Relaxed surfaces of BN (P63/mmc)

Miller indices refer to the conventional cell with roughly a = 2.5 Å, c = 6.8 Å. A slab's termination, or an adsorbate's site, needn't be the most stable one. Unless it was free, the lattice is the bulk crystal's, which may come from another functional.

A (0001) slab (4 B and 4 N atoms), relaxed in r2SCAN:
8
Lattice="2.5009 0 0 -1.2504 2.1658 0 0 0 23.5088" pbc="T T F"
B 1.25 0.722 6.588
N 0 1.444 6.587
N 1.25 0.722 10.032
B 0 1.444 10.032
B 1.25 0.722 13.477
N 0 1.444 13.477
N 1.25 0.722 16.922
B 0 1.444 16.92
